Relaxed surfaces of RuB2 (Pmmn)

Miller indices refer to the conventional cell with roughly a = 2.9 Å, b = 4.6 Å, c = 4.0 Å. A slab's termination, or an adsorbate's site, needn't be the most stable one. Unless it was free, the lattice is the bulk crystal's, which may come from another functional.

A (001) slab (12 B and 6 Ru atoms), relaxed in RPBE:
18
Lattice="2.8912 0 0 0 4.6749 0 0 0 25.3871" pbc="T T F"
Ru 0.723 3.506 7.325
B 2.168 0.3 8.026
B 2.168 2.037 8.026
B 0.723 2.567 9.183
B 0.723 4.445 9.183
Ru 2.168 1.169 10.07
Ru 0.723 3.506 11.264
B 2.168 0.244 12.144
B 2.168 2.093 12.144
B 0.723 2.582 13.243
B 0.723 4.431 13.243
Ru 2.168 1.169 14.123
Ru 0.723 3.506 15.317
B 2.168 0.23 16.204
B 2.168 2.108 16.204
B 0.723 2.638 17.361
B 0.723 4.375 17.361
Ru 2.168 1.169 18.062

A (001) slab with CO added as an adsorbate (48 B, 1 C, 1 O and 24 Ru atoms), relaxed in RPBE with the first 36 atoms held:
74
Lattice="5.7823 4.6749 0 -5.7823 4.6749 0 0 0 25.3871" pbc="T T F"
Ru -2.168 3.506 6.075
Ru 0.723 3.506 6.075
Ru 3.614 3.506 6.075
Ru 0.723 8.181 6.075
B -0.723 2.037 6.776
B 2.168 2.037 6.776
B -3.614 4.975 6.776
B -0.723 4.975 6.776
B 2.168 4.975 6.776
B 5.06 4.975 6.776
B -0.723 6.712 6.776
B 2.168 6.712 6.776
B -2.168 2.567 7.933
B 0.723 2.567 7.933
B -5.06 4.445 7.933
B -2.168 4.445 7.933
B 0.723 4.445 7.933
B 3.614 4.445 7.933
B -2.168 7.242 7.933
B 0.723 7.242 7.933
Ru -0.723 1.169 8.82
Ru -3.614 5.844 8.82
Ru -0.723 5.844 8.82
Ru 2.168 5.844 8.82
Ru -2.168 3.506 10.014
Ru 0.723 3.506 10.014
Ru 3.614 3.506 10.014
Ru 0.723 8.181 10.014
B -0.723 2.093 10.894
B 2.168 2.093 10.894
B -3.614 4.919 10.894
B -0.723 4.919 10.894
B 2.168 4.919 10.894
B 5.06 4.919 10.894
B -0.723 6.768 10.894
B 2.168 6.768 10.894
B -2.171 2.581 11.992
B 0.725 2.581 11.993
B -5.059 4.429 11.994
B -2.166 4.429 11.991
B 0.72 4.429 11.991
B 3.613 4.429 11.994
B -2.166 7.257 11.992
B 0.721 7.256 11.992
Ru -0.723 1.171 12.869
Ru -3.613 5.84 12.873
Ru -0.723 5.848 12.866
Ru 2.167 5.84 12.873
Ru -2.17 3.499 14.063
Ru 0.724 3.499 14.063
Ru 3.614 3.502 14.065
Ru 0.722 8.176 14.065
B -0.723 2.104 14.949
B 5.059 4.903 14.947
B 2.184 2.106 14.958
B -3.601 4.906 14.959
B -0.723 4.911 14.956
B 2.155 4.906 14.959
B -0.723 6.764 14.979
B 2.152 6.781 14.958
B -2.176 2.624 16.096
B 0.731 2.624 16.096
B -5.041 4.386 16.098
B -2.141 4.367 16.115
B 0.696 4.366 16.115
B 3.595 4.386 16.098
B -2.147 7.342 16.14
B 0.702 7.342 16.14
Ru -0.723 1.164 16.804
Ru -3.599 5.852 16.819
Ru 2.153 5.852 16.82
Ru -0.722 5.855 16.911
C -0.721 6.55 18.734
O -0.722 7.043 19.79
